Relaxed structures from a DFT study of an extra Cl atom in amorphous Ru50Ta50

They can include metastable forms, forms that only their symmetry keeps from distorting, and reference structures, such as a clean host or a free molecule. Many lattices were held, and may come from another functional. Learned potentials proposed many of the starting structures, and made any amorphous part.

A cell of the glass with one added Cl atom (1 Cl, 50 Ru and 50 Ta atoms), relaxed in r2SCAN:
101
Lattice="11.4335 -0.0151 0.0539 -0.0152 12.0234 -0.1531 0.0526 -0.1505 11.7445" pbc="T T T"
Ta 8.12 1.285 0.189
Ru 5.724 0.328 0.386
Ta 3.505 10.966 0.398
Ru 1.914 8.474 0.514
Ru 8.165 10.738 0.483
Ru 3.614 2.132 0.614
Ru 11.361 6.388 0.702
Ta 10.021 8.798 0.8
Ru 7.275 8.222 1.02
Ru 0.757 10.668 1.009
Ru 4.096 5.02 1.051
Ta 4.375 8.038 1.173
Ta 10.232 -0.019 1.567
Ru 0.647 2.112 1.663
Ta 8.954 6.15 1.903
Ru 9.1 2.856 1.986
Ru 6.238 6.019 2.006
Ta 2.162 6.21 2.103
Ta 6.021 2.21 2.321
Ta 5.94 10.564 2.316
Ta 11.367 4.412 2.451
Ru 3.19 9.947 2.662
Ta 2.93 3.279 2.826
Ru 4.171 0.552 2.96
Ta 0.722 8.719 2.962
Ta 8.757 9.392 2.994
Ta 1.562 0.148 3.072
Ru 8.073 0.135 3.064
Ru 5.616 8.229 3.435
Ta 7.121 4.393 3.586
Ru 10.334 7.103 3.612
Ru 10.783 10.95 3.691
Ta 10.355 1.65 3.896
Ta 4.453 5.761 3.907
Ru 3.11 7.904 4.346
Ru 9.849 4.414 4.374
Ru 1.264 5.645 4.353
Ru 0.956 2.847 4.546
Ta 7.691 7.043 4.633
Ru 7.997 2.252 4.699
Ru 5.154 2.868 4.718
Ta 6.048 0.441 4.841
Ru 7.157 10.002 4.756
Ru 4.372 10.519 5.095
Ta 3.028 1.184 5.241
Ta 1.848 10.159 5.161
Ta 8.799 11.868 5.511
Ta 10.339 9.22 5.608
Ru 2.962 4.033 5.658
Ru 0.876 7.773 5.97
Ru 9.769 6.44 6.091
Ta 5.41 8.221 6.083
Ta 0.243 0.285 6.167
Ta 8.031 4.471 6.2
Ru 5.604 5.371 6.175
Ru 10.11 2.463 6.458
Ta 3.034 6.351 6.485
Ta 0.321 4.71 6.706
Ru 8.044 8.654 6.849
Ru 4.826 0.873 7.188
Ta 7.215 1.983 7.23
Ru 1.731 2.179 7.162
Ru 3.299 8.96 7.303
Ta 6.635 11.023 7.412
Ta 4.508 3.425 7.546
Ta 2.765 11.583 7.626
Ta 0.665 9.73 7.843
Ta 7.313 6.624 7.98
Ru 9.705 10.37 8.069
Ta 10.33 7.382 8.206
Ta 9.477 0.859 8.426
Ru 2.318 4.509 8.588
Ta 9.36 4.558 8.608
Ru 4.524 6.378 8.627
Ru 1.683 7.171 8.559
Ru 5.945 8.814 8.744
Ru 0.493 0.287 8.837
Ru 6.507 4.222 8.791
Ta 0.219 2.882 9.115
Ru 3.007 1.869 9.429
Ru 4.542 11.146 9.476
Ru 7.454 11.554 9.729
Ta 5.654 1.488 9.766
Ru 8.358 2.557 9.8
Ru 0.05 5.4 9.772
Ta 8.33 8.846 9.875
Ta 3.618 8.589 9.997
Ru 1.778 10.378 10.18
Ta 4.302 4.021 10.375
Ta 0.245 8.167 10.416
Ta 10.356 10.938 10.521
Ta 5.916 6.74 10.723
Ru 9.14 6.651 10.664
Ta 2.574 6.219 10.911
Ta 1.649 0.747 11.244
Ta 5.97 9.653 11.204
Ru 10.677 1.598 11.265
Ta 9.98 4.031 11.513
Ru 6.346 3.027 11.683
Ta 1.591 3.754 11.688
Cl 7.506 5.099 11.697

A cell of the glass after its guest was taken out (50 Ru and 50 Ta atoms), relaxed in r2SCAN:
100
Lattice="11.4335 -0.0151 0.0539 -0.0152 12.0234 -0.1531 0.0526 -0.1505 11.7445" pbc="T T T"
Ru 6.435 3.369 0.003
Ta 8.088 1.313 0.203
Ru 5.709 0.353 0.386
Ta 3.499 10.941 0.381
Ru 1.895 8.464 0.519
Ru 8.142 10.719 0.496
Ru 3.61 2.158 0.599
Ru 11.343 6.345 0.677
Ta 10.004 8.759 0.798
Ru 7.289 8.131 0.938
Ru 0.756 10.68 0.995
Ru 4.136 5.003 1.066
Ta 4.376 8.033 1.182
Ta 10.216 -0.017 1.561
Ru 0.657 2.111 1.651
Ta 8.819 6.08 1.727
Ru 9.094 2.901 1.945
Ru 6.186 6.011 2.02
Ta 2.156 6.219 2.116
Ta 5.99 2.25 2.286
Ta 5.914 10.586 2.321
Ta 11.354 4.433 2.431
Ru 3.172 9.938 2.659
Ta 2.914 3.3 2.83
Ta 0.656 8.703 2.95
Ru 4.164 0.567 2.972
Ta 8.716 9.372 2.965
Ta 1.55 0.134 3.081
Ru 8.062 0.143 3.058
Ru 5.632 8.25 3.431
Ta 7.122 4.39 3.542
Ru 10.257 7.068 3.491
Ru 10.758 10.949 3.68
Ta 10.345 1.668 3.889
Ta 4.478 5.772 3.947
Ru 3.106 7.877 4.306
Ru 9.844 4.397 4.362
Ru 1.238 5.659 4.36
Ru 0.958 2.85 4.547
Ta 7.703 7.036 4.616
Ru 7.987 2.26 4.698
Ru 5.152 2.884 4.717
Ru 7.16 10.016 4.768
Ta 6.033 0.461 4.853
Ru 4.368 10.536 5.098
Ta 3.019 1.207 5.247
Ta 1.844 10.15 5.155
Ta 8.79 11.888 5.499
Ta 10.339 9.217 5.58
Ru 2.97 4.061 5.669
Ru 9.843 6.43 6.032
Ru 0.9 7.793 5.968
Ta 5.408 8.247 6.084
Ta 0.236 0.285 6.157
Ta 8.067 4.478 6.183
Ru 5.641 5.363 6.209
Ru 10.108 2.46 6.48
Ta 3.062 6.372 6.513
Ta 0.343 4.7 6.716
Ru 8.048 8.644 6.831
Ru 4.832 0.893 7.215
Ru 1.717 2.191 7.169
Ta 7.202 2.025 7.253
Ru 3.31 9.008 7.349
Ta 6.648 11.046 7.422
Ta 4.511 3.444 7.584
Ta 2.774 11.593 7.623
Ta 0.649 9.741 7.831
Ta 7.319 6.622 7.991
Ru 9.688 10.341 8.065
Ta 10.331 7.382 8.166
Ta 9.458 0.832 8.428
Ru 2.32 4.515 8.594
Ta 9.359 4.607 8.629
Ru 1.704 7.213 8.581
Ru 4.56 6.355 8.68
Ru 0.492 0.272 8.832
Ru 5.99 8.812 8.761
Ru 6.572 4.265 8.893
Ta 0.21 2.872 9.129
Ru 3.022 1.883 9.431
Ru 4.555 11.168 9.487
Ru 0.041 5.4 9.748
Ru 7.45 11.532 9.74
Ta 5.687 1.548 9.82
Ru 8.381 2.566 9.802
Ta 8.358 8.771 9.929
Ta 3.689 8.543 10.023
Ru 1.789 10.318 10.151
Ta 4.341 4.05 10.398
Ta 0.217 8.143 10.422
Ta 10.343 10.923 10.517
Ru 9.076 6.517 10.692
Ta 6.04 6.618 10.802
Ta 2.564 6.206 10.913
Ta 1.656 0.728 11.22
Ta 5.979 9.638 11.207
Ru 10.679 1.585 11.267
Ta 9.893 4.014 11.506
Ta 1.612 3.754 11.685

A cell of the glass with one added Cl atom (1 Cl, 50 Ru and 50 Ta atoms), relaxed in r2SCAN:
101
Lattice="11.7462 -0.0309 0.1008 -0.0328 11.5284 0.1656 0.1004 0.1648 11.9206" pbc="T T T"
Ta 1.034 11.331 0.215
Ta 10.03 0.901 0.265
Ta 3.564 4.259 0.415
Ru 8.501 7.5 0.43
Ta 6.221 5.874 0.612
Ru 1.764 2.258 0.744
Ta 10.396 5.66 0.748
Ru 8.546 3.421 0.94
Ru 10.457 9.762 1.011
Ru 4.487 1.403 1.119
Ta 3.432 7.572 1.054
Ru 11.377 3.436 1.233
Ta 7.213 1.069 1.406
Ru 0.21 7.456 1.746
Ru 7.788 10.043 1.69
Ru 5.929 3.569 1.925
Ta 5.04 10.515 2.148
Ru 11.566 0.78 2.277
Ta 1.484 5.189 2.427
Ru 6.5 7.74 2.497
Ru 2.677 9.548 2.453
Ta 2.51 0.6 2.757
Ta 7.993 5.113 2.756
Ta 9.473 7.973 2.802
Ru 3.303 3.303 2.885
Ta 0.262 9.859 2.905
Ta 4.572 5.655 3.04
Ta 9.941 2.697 3.157
Ru 10.63 5.272 3.318
Ta 9.347 11.172 3.311
Ta 5.139 1.575 3.691
Ru 2.608 7.185 3.715
Ru 7.657 2.143 3.759
Ru 0.56 2.928 3.824
Ru 6.655 11.15 4.159
Ta 0.111 7.447 4.46
Ta 4.897 8.514 4.451
Ru 5.782 4.035 4.562
Ta 0.185 0.397 4.797
Ta 6.95 6.401 4.867
Ru 3.927 10.912 4.858
Ru 2.711 1.863 5.045
Ru 2.274 4.654 4.984
Ta 7.928 9.103 4.957
Ru 1.805 9.461 5.047
Ru 9.405 6.966 5.314
Ru 8.626 4.306 5.381
Ru 10.588 9.607 5.368
Ru 8.837 0.089 5.725
Ta 11.442 4.796 5.682
Ru 4.462 6.348 5.715
Ta 9.948 2.293 6.119
Ta 6.934 2.223 6.245
Ta 2.07 6.833 6.444
Ru 4.666 1.227 6.536
Ta 3.958 3.831 6.646
Ta 6.088 10.647 6.593
Ta 0.98 2.453 6.801
Ru 2.236 11.35 6.888
Ru 6.382 4.795 7.023
Ta 6.511 7.853 7.128
Ta 0.488 9.239 7.239
Ta 3.585 9.126 7.29
Ru 11.41 6.656 7.434
Ru 11.243 11.549 7.556
Ta 8.633 5.922 7.695
Ta 8.951 10.069 7.894
Ru 1.616 4.79 7.972
Ru 7.459 0.513 8.307
Ru 2.859 2.085 8.311
Ta 10.728 3.967 8.311
Ta 4.296 6.416 8.336
Ru 8.243 3.33 8.467
Ta 5.632 2.505 8.808
Cl 9.713 7.887 8.783
Ru 4.37 11.386 8.946
Ta 9.864 1.135 9.034
Ru 6.43 9.594 9.105
Ta 1.755 7.506 9.418
Ta 1.915 10.826 9.368
Ru 6.432 5.255 9.516
Ru 3.867 4.195 9.608
Ru 0.602 1.42 9.915
Ru 11.426 5.781 9.973
Ta 7.429 7.561 9.96
Ta 4.165 8.921 10.119
Ru 11.057 10.431 10.206
Ta 1.298 3.898 10.43
Ru 7.984 1.805 10.725
Ru 10.381 3.254 10.717
Ta 8.632 5.017 10.661
Ta 3.42 1.698 10.765
Ta 5.936 0.18 10.868
Ru 4.4 6.551 10.91
Ta 8.593 10.439 10.918
Ta 10.849 8.079 11.015
Ta 6.042 3.261 11.343
Ru 1.5 8.979 11.695
Ru 1.707 6.092 11.843
Ru 3.61 10.672 11.881
Ta 6.184 8.956 12.055

A cell of the glass after its guest was taken out (50 Ru and 50 Ta atoms), relaxed in r2SCAN:
100
Lattice="11.7462 -0.0309 0.1008 -0.0328 11.5284 0.1656 0.1004 0.1648 11.9206" pbc="T T T"
Ta 10.045 0.744 0.142
Ta 1.005 11.22 0.216
Ru 8.459 7.621 0.367
Ta 3.579 4.159 0.47
Ta 6.255 5.863 0.599
Ru 1.726 2.227 0.723
Ta 10.544 6.197 0.746
Ru 8.547 3.521 0.794
Ru 10.46 9.691 0.909
Ru 11.427 3.78 0.964
Ta 3.395 7.589 1.096
Ru 4.47 1.401 1.16
Ta 7.235 1.11 1.46
Ru 7.814 10.113 1.698
Ru 5.979 3.551 1.947
Ru 0.502 7.554 1.948
Ta 5.039 10.547 2.183
Ru 11.505 0.835 2.253
Ta 1.5 5.219 2.467
Ru 6.587 7.744 2.517
Ru 2.677 9.548 2.532
Ta 8.005 5.137 2.743
Ta 2.5 0.609 2.768
Ta 9.456 8.08 2.818
Ta 9.918 2.841 2.854
Ru 3.321 3.32 2.927
Ta 0.225 9.912 2.89
Ta 4.619 5.661 3.078
Ru 10.602 5.437 3.317
Ta 9.362 11.307 3.38
Ta 5.147 1.635 3.744
Ru 0.517 3.013 3.723
Ru 2.674 7.174 3.8
Ru 7.814 2.168 3.882
Ru 6.666 11.237 4.187
Ta 4.924 8.502 4.443
Ta 0.119 7.511 4.529
Ru 5.838 4.039 4.614
Ta 0.275 0.429 4.806
Ta 7.026 6.411 4.885
Ta 7.909 9.168 4.877
Ru 3.935 10.917 4.858
Ru 2.237 4.646 5.042
Ru 2.648 1.861 5.06
Ru 1.772 9.476 5.084
Ru 10.572 9.698 5.337
Ru 8.633 4.381 5.437
Ru 9.411 7.117 5.544
Ta 11.386 4.835 5.676
Ru 4.491 6.345 5.76
Ru 8.851 0.062 5.931
Ta 9.994 2.293 5.918
Ta 7.025 2.191 6.332
Ru 4.679 1.266 6.518
Ta 2.065 6.784 6.499
Ta 6.112 10.648 6.596
Ta 3.976 3.861 6.695
Ta 0.938 2.467 6.839
Ru 2.289 11.338 6.925
Ru 6.441 4.794 7.095
Ta 6.555 7.872 7.093
Ta 3.556 9.106 7.298
Ta 0.392 9.159 7.298
Ru 11.29 11.489 7.541
Ru 11.328 6.711 7.699
Ta 8.724 6.102 7.799
Ta 9.038 9.467 7.804
Ru 1.573 4.781 8.025
Ru 2.854 2.08 8.327
Ta 10.676 3.991 8.289
Ru 7.351 0.475 8.365
Ta 4.34 6.412 8.378
Ru 8.234 3.334 8.542
Ta 9.754 1.08 8.828
Ta 5.599 2.471 8.834
Ru 4.353 11.362 8.916
Ru 6.369 9.575 9.052
Ta 1.722 7.522 9.426
Ta 1.911 10.751 9.376
Ru 6.422 5.198 9.589
Ru 3.81 4.227 9.687
Ru 0.517 1.254 9.868
Ta 7.365 7.554 9.923
Ta 10.319 7.872 10.023
Ru 10.994 10.265 10.027
Ta 4.152 8.889 10.144
Ru 11.497 5.709 10.256
Ta 1.286 3.666 10.353
Ru 10.317 3.1 10.589
Ta 8.755 5.18 10.695
Ta 3.414 1.619 10.797
Ru 7.986 1.695 10.786
Ta 8.605 10.306 10.758
Ru 4.426 6.558 10.985
Ta 5.899 11.642 11.091
Ta 6.079 3.198 11.352
Ru 1.35 8.864 11.562
Ru 1.837 5.991 11.864
Ru 3.56 10.614 11.911
Ta 6.2 8.955 12.097

A cell of the glass after its guest was taken out (50 Ru and 50 Ta atoms), relaxed in r2SCAN:
100
Lattice="11.7462 -0.0309 0.1008 -0.0328 11.5284 0.1656 0.1004 0.1648 11.9206" pbc="T T T"
Ta 10.083 0.514 0.225
Ta 6.105 8.812 0.184
Ta 1.002 11.238 0.173
Ru 8.398 7.571 0.363
Ta 3.565 4.157 0.471
Ta 6.239 5.854 0.593
Ru 1.717 2.22 0.719
Ru 10.527 9.294 0.65
Ru 8.545 3.486 0.799
Ta 10.598 6.266 0.75
Ru 11.43 3.84 0.98
Ru 4.463 1.401 1.145
Ta 3.41 7.625 1.126
Ta 7.233 1.064 1.446
Ru 7.922 10.103 1.716
Ru 5.965 3.55 1.937
Ru 0.566 7.597 1.988
Ta 5.006 10.523 2.167
Ru 11.512 0.975 2.322
Ta 1.496 5.247 2.49
Ru 6.596 7.75 2.536
Ru 2.595 9.57 2.525
Ta 2.503 0.609 2.727
Ta 7.979 5.148 2.72
Ta 0.075 10.023 2.706
Ta 9.397 8.07 2.815
Ta 9.914 2.944 2.89
Ru 3.312 3.321 2.921
Ta 4.625 5.661 3.097
Ru 10.585 5.532 3.349
Ta 9.35 11.441 3.458
Ta 5.146 1.631 3.726
Ru 0.488 3.102 3.805
Ru 2.689 7.183 3.818
Ru 7.814 2.168 3.879
Ru 6.639 11.216 4.17
Ta 4.94 8.503 4.443
Ta 0.106 7.584 4.504
Ru 5.831 4.024 4.631
Ta 0.371 0.389 4.81
Ru 3.916 10.932 4.825
Ta 7.044 6.414 4.903
Ta 7.902 9.182 4.875
Ru 2.637 1.867 5.045
Ru 2.256 4.66 5.06
Ru 1.752 9.483 5.064
Ru 10.545 9.742 5.266
Ru 8.643 4.393 5.409
Ru 9.409 7.16 5.616
Ta 11.363 4.879 5.724
Ru 4.508 6.349 5.772
Ta 9.997 2.298 5.899
Ru 8.818 0.081 5.961
Ta 7.043 2.213 6.342
Ru 4.686 1.293 6.488
Ta 2.061 6.786 6.489
Ta 6.111 10.661 6.599
Ta 3.974 3.881 6.71
Ta 0.939 2.486 6.83
Ru 2.312 11.34 6.928
Ru 6.465 4.788 7.113
Ta 6.566 7.873 7.109
Ta 3.558 9.102 7.281
Ta 0.397 9.178 7.269
Ru 11.285 11.508 7.499
Ru 11.34 6.712 7.717
Ta 8.744 6.07 7.824
Ta 9.061 9.444 7.795
Ru 1.57 4.779 8.031
Ru 2.866 2.076 8.311
Ta 10.664 3.936 8.338
Ru 7.343 0.484 8.373
Ta 4.349 6.411 8.384
Ru 8.239 3.318 8.62
Ta 9.751 1.039 8.841
Ta 5.588 2.461 8.832
Ru 4.359 11.351 8.887
Ru 6.372 9.573 9.045
Ta 1.716 7.507 9.401
Ta 1.911 10.725 9.365
Ru 6.428 5.192 9.609
Ru 3.824 4.222 9.685
Ru 0.541 1.256 9.819
Ta 7.361 7.532 9.938
Ta 10.324 7.864 10.029
Ru 10.986 10.282 9.993
Ta 4.16 8.88 10.133
Ru 11.472 5.682 10.251
Ta 1.286 3.685 10.374
Ru 10.355 2.997 10.664
Ta 8.788 5.156 10.743
Ta 8.563 10.283 10.729
Ta 3.408 1.629 10.781
Ru 8.022 1.63 10.846
Ru 4.413 6.564 11
Ta 5.878 11.642 11.073
Ta 6.1 3.18 11.354
Ru 1.351 8.824 11.516
Ru 1.828 5.993 11.883
Ru 3.544 10.603 11.895

A cell of the glass after its guest was taken out (50 Ru and 50 Ta atoms), relaxed in r2SCAN:
100
Lattice="11.7462 -0.0309 0.1008 -0.0328 11.5284 0.1656 0.1004 0.1648 11.9206" pbc="T T T"
Ta 6.095 8.81 0.196
Ta 9.944 0.427 0.269
Ru 8.42 7.558 0.345
Ta 3.645 4.209 0.48
Ta 6.295 5.868 0.612
Ru 10.533 9.263 0.591
Ta 10.655 6.274 0.717
Ru 8.524 3.46 0.761
Ru 1.788 2.512 0.949
Ru 11.383 3.825 0.963
Ru 4.471 1.417 1.157
Ta 3.391 7.672 1.168
Ta 7.21 1.031 1.454
Ru 7.954 10.079 1.716
Ru 6.001 3.53 1.977
Ru 0.611 7.602 1.994
Ta 4.969 10.503 2.164
Ru 11.531 0.984 2.286
Ta 1.511 5.24 2.505
Ru 6.598 7.741 2.534
Ru 2.605 9.598 2.622
Ta 0.084 10.057 2.555
Ta 2.538 0.653 2.693
Ta 8.011 5.119 2.738
Ta 9.886 2.904 2.828
Ta 9.419 8.049 2.782
Ru 3.387 3.332 2.986
Ta 4.646 5.663 3.106
Ru 10.604 5.519 3.334
Ta 9.379 11.434 3.488
Ta 5.171 1.605 3.796
Ru 0.489 3.068 3.78
Ru 2.708 7.186 3.84
Ru 7.822 2.135 3.896
Ru 6.631 11.139 4.095
Ta 0.121 7.605 4.496
Ta 4.925 8.515 4.453
Ru 5.872 4.032 4.65
Ta 0.581 0.293 4.793
Ta 7.059 6.417 4.876
Ta 7.93 9.161 4.857
Ru 3.879 10.974 4.881
Ru 2.732 1.947 5.102
Ru 2.213 4.7 5.065
Ru 1.812 9.42 5.186
Ru 10.562 9.752 5.199
Ru 8.669 4.381 5.415
Ru 9.429 7.159 5.606
Ta 11.36 4.885 5.722
Ta 10.032 2.239 5.78
Ru 4.527 6.358 5.767
Ru 8.717 0.081 5.965
Ta 7.08 2.251 6.374
Ru 4.757 1.288 6.547
Ta 2.08 6.791 6.535
Ta 6.096 10.642 6.561
Ta 3.987 3.949 6.71
Ta 0.943 2.51 6.758
Ru 6.485 4.837 7.131
Ta 6.573 7.862 7.078
Ru 2.201 11.415 7.102
Ta 3.548 9.118 7.339
Ta 0.364 9.178 7.296
Ru 11.158 11.509 7.33
Ru 11.359 6.696 7.742
Ta 8.8 6.046 7.841
Ta 9.049 9.383 7.769
Ru 1.562 4.76 8.055
Ru 2.984 2.172 8.264
Ta 10.665 3.841 8.337
Ru 7.197 0.505 8.391
Ta 4.417 6.435 8.416
Ru 8.235 3.318 8.645
Ta 9.651 0.979 8.77
Ta 5.564 2.517 8.86
Ru 4.303 11.357 8.923
Ru 6.312 9.544 9.015
Ru 0.627 1.254 9.273
Ta 1.736 7.429 9.466
Ta 1.886 10.574 9.473
Ru 3.706 4.346 9.748
Ru 6.426 5.192 9.67
Ta 7.375 7.524 9.93
Ta 10.356 7.878 10.011
Ru 10.946 10.361 9.967
Ru 11.444 5.59 10.235
Ta 4.15 8.899 10.202
Ta 1.221 3.513 10.419
Ru 10.37 2.836 10.686
Ta 8.834 5.115 10.731
Ta 8.492 10.267 10.678
Ru 7.961 1.607 10.824
Ta 3.423 1.656 10.792
Ru 4.428 6.608 11.048
Ta 5.829 11.618 11.082
Ta 6.1 3.181 11.385
Ru 1.317 8.827 11.508
Ta 1.016 0.186 11.782
Ru 1.823 5.947 11.862
Ru 3.398 10.672 11.932

A cell of the glass with one added Cl atom (1 Cl, 50 Ru and 50 Ta atoms), relaxed in r2SCAN:
101
Lattice="11.7586 0.2087 -0.0592 0.2053 11.7459 -0.09 -0.057 -0.0901 11.7183" pbc="T T T"
Ta 3.003 8.249 -0.016
Ta 9.194 11.586 -0.006
Ru 1.734 1.956 0.124
Cl 7.545 8.876 0.087
Ru 4.205 0.368 0.287
Ta 2.67 4.832 0.26
Ru 10.78 3.74 0.68
Ru 11.318 0.689 0.913
Ta 6.303 2.122 0.964
Ru 10.122 6.56 1.327
Ta 6.916 6.673 1.257
Ta 11.14 9.576 1.275
Ru 4.056 9.954 1.61
Ru 6.67 11.076 1.649
Ru 5.116 4.671 1.722
Ta 0.909 6.412 1.747
Ta 8.199 4.415 1.889
Ta 3.593 2.499 2.022
Ru 2.19 0.237 2.23
Ta 8.53 8.865 2.282
Ta 0.696 2.671 2.411
Ta 9.693 2.091 2.453
Ta 3.835 7.006 2.502
Ru 1.578 9.022 2.479
Ru 9.472 11.179 2.608
Ru 2.417 4.543 2.988
Ru 7.407 1.396 3.159
Ta 5.767 9.054 3.252
Ta 0.275 11.368 3.351
Ru 11.15 7.883 3.496
Ta 4.958 0.387 3.601
Ta 10.786 4.98 3.552
Ru 8.786 6.634 3.707
Ta 5.87 3.247 3.763
Ta 6.272 6.183 4.041
Ta 3.115 10.12 4.198
Ru 7.511 10.783 4.328
Ta 2.075 1.504 4.517
Ru 8.495 3.759 4.5
Ta 1.588 6.519 4.551
Ru 11.019 2.059 4.661
Ru 4.141 5.292 4.729
Ta 9.26 8.842 5.12
Ru 10.285 11.165 5.226
Ru 1.133 3.985 5.4
Ta 0.594 9.107 5.378
Ru 3.915 2.715 5.466
Ru 6.842 8.248 5.53
Ta 8.466 1.351 5.61
Ta 4.111 7.784 5.61
Ru 5.241 10.382 5.655
Ru 1.039 11.645 5.925
Ta 8.256 5.737 6.108
Ta 10.867 6.759 6.187
Ru 6.047 1.153 6.41
Ta 10.481 3.805 6.424
Ta 5.93 3.847 6.696
Ta 3.394 0.29 6.814
Ru 2.777 9.62 6.876
Ru 8.002 10.589 6.934
Ru 1.575 7.223 6.989
Ta 2.917 4.966 7.063
Ru 5.628 6.377 7.141
Ru 10.694 1.245 7.342
Ta 1.217 2.285 7.486
Ru 8.326 2.889 7.618
Ta 10.565 10.068 7.671
Ta 8.452 7.985 7.777
Ru 0.424 5.031 8.022
Ru 5.941 8.994 7.976
Ru 4.124 2.555 8.129
Ru 1.201 11.345 8.496
Ta 5.87 11.449 8.458
Ta 9.651 5.574 8.611
Ru 7.204 5.004 8.74
Ta 3.981 7.662 8.695
Ta 8.671 0.51 8.815
Ru 11.192 7.612 8.824
Ta 1.411 8.904 9.132
Ru 10.57 3.315 9.309
Ta 6.347 2.437 9.42
Ta 4.578 4.875 9.426
Ru 3.633 10.293 9.387
Ru 1.922 3.506 9.612
Ru 8.085 9.818 9.629
Ta 2.848 1.051 9.731
Ru 2.169 6.293 9.668
Ta 6.743 7.09 9.9
Ta 11.409 1.181 10.148
Ru 11.004 10.27 10.335
Ta 11.716 5.402 10.723
Ru 6.665 0.307 10.785
Ta 9.608 7.877 10.756
Ta 8.8 2.59 11.041
Ru 8.931 5.284 11.03
Ta 5.367 9.717 11.009
Ru 4.173 2.956 11.132
Ru 6.541 4.327 11.275
Ru 4.69 6.514 11.386
Ru 0.48 7.75 11.396
Ta 1.827 10.735 11.572

A cell of the glass after its guest was taken out (50 Ru and 50 Ta atoms), relaxed in r2SCAN:
100
Lattice="11.7586 0.2087 -0.0592 0.2053 11.7459 -0.09 -0.057 -0.0901 11.7183" pbc="T T T"
Ta 1.8 10.807 -0.07
Ta 8.933 11.248 -0.063
Ta 3.079 8.199 -0.018
Ru 1.751 1.89 0.08
Ta 2.618 4.79 0.29
Ru 4.193 0.481 0.469
Ru 10.727 3.702 0.619
Ru 11.248 0.638 0.919
Ta 6.269 2.083 0.912
Ta 7.038 6.75 1.076
Ta 11.074 9.602 1.221
Ru 10.105 6.571 1.3
Ru 4.083 9.977 1.501
Ru 5.144 4.627 1.728
Ta 0.934 6.481 1.742
Ru 6.748 11.071 1.66
Ta 8.207 4.428 1.819
Ta 3.583 2.529 2.039
Ta 8.429 8.909 2.113
Ru 2.132 0.208 2.262
Ta 0.69 2.674 2.323
Ru 1.606 9.066 2.415
Ta 9.752 2.081 2.498
Ta 3.827 6.992 2.498
Ru 9.457 11.127 2.656
Ru 2.391 4.554 3.017
Ru 7.429 1.446 3.057
Ta 5.733 9.088 3.163
Ta 0.218 11.314 3.362
Ta 10.797 5.004 3.532
Ru 11.203 7.947 3.486
Ta 4.869 0.482 3.674
Ta 5.926 3.292 3.744
Ru 8.826 6.691 3.658
Ta 6.303 6.245 3.953
Ta 3.106 10.139 4.183
Ru 7.458 10.915 4.305
Ru 8.534 3.803 4.379
Ta 1.976 1.595 4.453
Ta 1.604 6.589 4.553
Ru 11.029 2.07 4.703
Ru 4.173 5.391 4.696
Ta 9.309 8.942 4.997
Ru 10.22 11.289 5.29
Ru 3.848 2.82 5.399
Ru 1.06 4.074 5.408
Ru 6.894 8.277 5.412
Ta 0.736 9.152 5.494
Ta 8.391 1.46 5.606
Ru 5.281 10.348 5.598
Ta 4.098 7.884 5.684
Ta 8.268 5.741 6.046
Ru 0.994 11.649 5.97
Ta 10.896 6.839 6.192
Ru 5.972 1.177 6.368
Ta 10.45 3.834 6.455
Ta 3.36 0.427 6.558
Ta 5.889 3.839 6.657
Ru 7.927 10.576 6.874
Ta 2.891 5.075 7.01
Ru 5.65 6.34 7.049
Ru 1.626 7.425 7.136
Ru 10.67 1.303 7.372
Ru 3.259 9.841 7.427
Ta 1.2 2.34 7.525
Ta 10.597 9.979 7.614
Ru 8.297 2.829 7.746
Ta 8.45 7.993 7.696
Ru 5.95 8.914 7.894
Ru 0.437 5.092 8.006
Ru 4.023 2.499 8.098
Ta 5.702 11.339 8.302
Ru 1.147 11.347 8.445
Ta 9.671 5.684 8.611
Ru 7.226 4.946 8.687
Ta 8.597 0.442 8.752
Ta 3.971 7.618 8.76
Ru 11.211 7.669 8.902
Ru 10.551 3.368 9.341
Ta 4.574 4.801 9.33
Ta 1.487 9.035 9.261
Ta 6.254 2.301 9.396
Ru 1.882 3.434 9.643
Ru 8.068 9.755 9.585
Ta 2.934 0.734 9.726
Ru 2.124 6.281 9.708
Ta 6.721 7.012 9.839
Ta 11.444 1.199 10.148
Ru 4.142 10.015 10.14
Ru 10.973 10.301 10.27
Ru 6.362 0.144 10.704
Ta 11.679 5.45 10.741
Ta 8.752 2.482 10.995
Ru 8.923 5.245 10.978
Ta 9.294 8.002 10.976
Ru 4.109 2.958 11.086
Ru 6.563 4.237 11.226
Ru 4.682 6.33 11.35
Ru 0.458 7.777 11.398
Ta 6.26 9.179 11.587
